Relaxed surfaces of MgIn2Bi (P4/mmm)

Miller indices refer to the conventional cell with roughly a = 4.5 Å, c = 5.0 Å. A slab's termination, or an adsorbate's site, needn't be the most stable one. Unless it was free, the lattice is the bulk crystal's, which may come from another functional.

A (001) slab (3 Bi, 6 In and 3 Mg atoms), relaxed in r2SCAN+rVV10 with the first 4 atoms held:
12
Lattice="4.4093 0 0 0 4.4093 0 0 0 27.9311" pbc="T T F"
Mg 0 0 12.618
Bi 2.205 2.205 12.618
In 2.205 0 15.313
In 0 2.205 15.313
Bi 2.205 2.205 7.25
Mg 0 0 7.403
In 2.205 0 9.881
In 0 2.205 9.881
Mg 0 0 18.016
Bi 2.205 2.205 18.082
In 2.205 0 20.69
In 0 2.205 20.69
